Relaxed structures: P63/mmc La(0001) on F-43m AlAs(110)

13 cells of La(0001) on 7 of AlAs(110), with [5-4-10] along [1-11]; the film is strained by +1.7% and −1.3% in the plane and −0.1% along its normal. The learned potential PET-MAD placed the film on the substrate, for up to three pairs of terminations. DFT then relaxed up to 6 Å on each side of the interface, with the rest of the substrate held and the rest of the film rigid, and the same atoms of each slab alone.

The strained slab of P63/mmc La(0001) alone (La52), relaxed in r2SCAN+rVV10:
52
Lattice="-8.0146 5.6672 0 -12.0219 -11.3344 0 0 0 22.4" pbc="T T F"
La -15.423 -8.695 6.987
La -11.718 -8.265 6.997
La -17.594 -5.677 7.004
La -13.882 -5.242 7.008
La -10.213 -4.807 6.995
La -6.499 -4.352 7.002
La -16.045 -2.175 6.977
La -12.329 -1.724 6.971
La -8.627 -1.328 6.987
La -4.934 -0.888 7.01
La -1.227 -0.453 7.004
La -10.801 1.756 6.988
La -7.115 2.202 6.969
La -13.416 -9.576 9.762
La -9.722 -9.145 9.772
La -15.575 -6.544 9.789
La -11.872 -6.111 9.793
La -8.183 -5.673 9.775
La -14.04 -3.047 9.767
La -10.343 -2.616 9.768
La -6.635 -2.183 9.797
La -2.942 -1.762 9.791
La -12.481 0.439 9.764
La -8.789 0.873 9.754
La -5.092 1.309 9.754
La -7.255 4.349 9.786
La -11.387 -10.497 12.838
La -13.544 -7.446 12.838
La -9.845 -7.01 12.838
La -15.702 -4.394 12.838
La -12.003 -3.958 12.838
La -8.304 -3.522 12.838
La -4.605 -3.087 12.838
La -14.161 -0.907 12.838
La -10.462 -0.471 12.838
La -6.763 -0.035 12.838
La -3.064 0.401 12.838
La -8.921 3.017 12.838
La -5.222 3.453 12.838
La -13.324 -9.607 15.601
La -15.482 -6.556 15.601
La -11.783 -6.12 15.601
La -8.084 -5.684 15.601
La -17.64 -3.504 15.601
La -13.941 -3.068 15.601
La -10.242 -2.632 15.601
La -6.543 -2.196 15.601
La -2.844 -1.76 15.601
La -12.399 0.419 15.601
La -8.7 0.855 15.601
La -5.001 1.291 15.601
La -7.159 4.343 15.601
